Relaxed structures from a DFT study of a free-standing (11-20) film of 10 cation layers cut from wurtzite (P63mc) ZnO; with 3 H2O taken up on each face per 29 Å² cell

They can include metastable forms, forms that only their symmetry keeps from distorting, and reference structures, such as a clean host or a free molecule. Many lattices were held, and may come from another functional. Learned potentials proposed many of the starting structures, and made any amorphous part.

A film (12 H, 26 O and 20 Zn atoms), relaxed in r2SCAN+rVV10:
58
Lattice="5.2 0 0 0 5.5957 0 0 0 33.9" pbc="T T F"
H 5.115 3.435 7.017
O 0.336 4.079 7.593
H 5.188 0.284 7.906
H 1.93 5.021 7.918
O 4.615 0.99 8.262
H 3.719 0.47 8.35
H 5.151 3.911 8.519
O 2.465 5.344 8.658
H 2.177 1.253 9.321
Zn 2.695 3.86 9.907
Zn 5.166 1.829 9.992
O 1.981 1.947 10.013
O 4.617 3.651 9.977
Zn 0.029 4.597 11.539
Zn 2.624 0.904 11.646
O 4.591 0.876 11.589
O 2.001 4.651 11.591
Zn 0.005 1.839 13.202
O 1.982 1.858 13.216
Zn 2.623 3.721 13.2
O 4.595 3.704 13.196
Zn 2.601 0.919 14.837
O 4.577 0.915 14.819
Zn 0.006 4.644 14.805
O 1.981 4.652 14.812
O 1.97 1.86 16.441
Zn 5.194 1.857 16.432
Zn 2.597 3.724 16.431
O 4.572 3.722 16.426
O 1.969 4.666 18.036
Zn 5.195 4.665 18.034
Zn 2.591 0.935 18.064
O 4.568 0.933 18.052
O 1.97 1.875 19.676
Zn 5.195 1.875 19.657
Zn 2.595 3.741 19.655
O 4.57 3.738 19.652
Zn 0.009 4.687 21.246
O 1.977 4.693 21.249
Zn 2.59 0.961 21.312
O 4.57 0.953 21.288
Zn 0.02 1.923 22.849
O 1.983 1.926 22.92
Zn 2.606 3.801 22.905
O 4.58 3.764 22.867
Zn 0.076 4.672 24.438
O 1.995 4.779 24.427
O 4.514 0.968 24.5
Zn 2.497 1.039 24.611
H 5.084 1.315 25.236
H 2.315 4.307 25.935
O 1.386 1.642 26.113
O 4.962 3.845 26.179
H 0.262 3.016 26.337
H 4.003 3.819 26.559
H 1.393 0.938 26.775
H 2.192 3.108 26.883
O 2.585 4.003 26.857

A film (12 H, 26 O and 20 Zn atoms), relaxed in r2SCAN+rVV10:
58
Lattice="5.2 0 0 0 5.5957 0 0 0 34.5" pbc="T T F"
H 5.109 3.447 7.021
O 0.329 4.092 7.597
H 5.182 0.295 7.905
H 1.926 5.028 7.928
O 4.61 1.001 8.263
H 3.715 0.48 8.355
H 5.148 3.921 8.524
O 2.463 5.349 8.666
H 2.177 1.256 9.328
Zn 2.695 3.863 9.914
Zn 5.166 1.835 9.994
O 1.982 1.952 10.019
O 4.618 3.658 9.984
Zn 0.032 4.604 11.547
O 4.593 0.883 11.593
O 2.003 4.655 11.599
Zn 2.627 0.909 11.653
Zn 0.009 1.846 13.205
O 1.986 1.865 13.221
Zn 2.627 3.728 13.21
O 4.598 3.712 13.206
Zn 2.607 0.924 14.84
O 4.582 0.919 14.823
Zn 0.011 4.648 14.818
O 1.986 4.656 14.827
O 1.974 1.863 16.445
Zn 5.198 1.86 16.436
Zn 2.601 3.728 16.448
O 4.577 3.726 16.44
Zn 2.594 0.935 18.065
O 4.571 0.932 18.054
O 1.973 4.665 18.06
Zn 5.197 4.663 18.054
O 1.972 1.876 19.676
Zn 5.196 1.872 19.661
Zn 2.6 3.743 19.684
O 4.577 3.737 19.674
O 4.575 0.934 21.28
Zn 2.597 0.951 21.295
Zn 0.017 4.666 21.29
O 1.989 4.681 21.295
Zn 0.019 1.891 22.847
O 1.986 1.917 22.907
O 4.598 3.74 22.902
Zn 2.627 3.791 22.955
O 4.576 0.849 24.482
Zn 2.561 0.966 24.505
O 2.013 4.739 24.517
Zn 0.09 4.533 24.586
H 4.772 1.545 25.173
O 5.057 3.048 25.834
H 2.542 4.477 25.975
H 1.11 2.322 26.144
O 2.004 1.802 26.236
H 2.576 2.508 26.593
H 4.519 3.369 26.572
O 2.924 4.307 26.903
H 2.503 4.95 27.479

A film (12 H, 26 O and 20 Zn atoms), relaxed in r2SCAN+rVV10:
58
Lattice="5.2 0 0 0 5.5957 0 0 0 34" pbc="T T F"
H 1.898 1.43 7.017
O 2.494 2.005 7.504
H 2.031 3.758 7.761
H 4.287 0.41 8.052
O 2.064 4.553 8.34
H 1.184 5.049 8.318
H 2.314 1.783 8.468
O 5.034 0.278 8.649
H 4.747 4.357 9.386
Zn 0.041 1.718 9.945
O 1.969 1.905 10.064
Zn 2.531 3.724 10.124
O 4.548 3.654 10.071
O 4.567 0.932 11.649
Zn 2.593 0.973 11.622
O 1.956 4.696 11.689
Zn 5.187 4.678 11.716
Zn 5.192 1.848 13.268
O 1.965 1.862 13.286
Zn 2.58 3.724 13.295
O 4.556 3.715 13.286
Zn 2.584 0.926 14.895
O 4.561 0.921 14.89
O 1.956 4.656 14.905
Zn 5.182 4.651 14.905
O 1.958 1.849 16.52
Zn 5.182 1.846 16.511
Zn 2.58 3.715 16.515
O 4.556 3.712 16.512
Zn 2.581 0.919 18.139
O 4.559 0.917 18.131
O 1.96 4.649 18.127
Zn 5.185 4.647 18.123
Zn 5.192 1.849 19.74
Zn 2.593 3.717 19.741
O 4.569 3.714 19.739
O 1.968 1.851 19.761
Zn 0.016 4.659 21.335
O 1.983 4.664 21.342
Zn 2.593 0.933 21.395
O 4.574 0.924 21.372
Zn 0.029 1.887 22.934
O 1.992 1.892 23.009
O 4.591 3.73 22.956
Zn 2.617 3.767 22.996
Zn 0.089 4.632 24.53
O 2.008 4.743 24.52
O 4.527 0.931 24.587
Zn 2.51 1.003 24.699
H 5.097 1.281 25.321
H 2.33 4.278 26.034
O 1.4 1.613 26.201
O 4.975 3.81 26.274
H 0.275 2.981 26.428
H 4.018 3.787 26.657
H 1.407 0.91 26.863
H 2.205 3.082 26.983
O 2.599 3.976 26.957
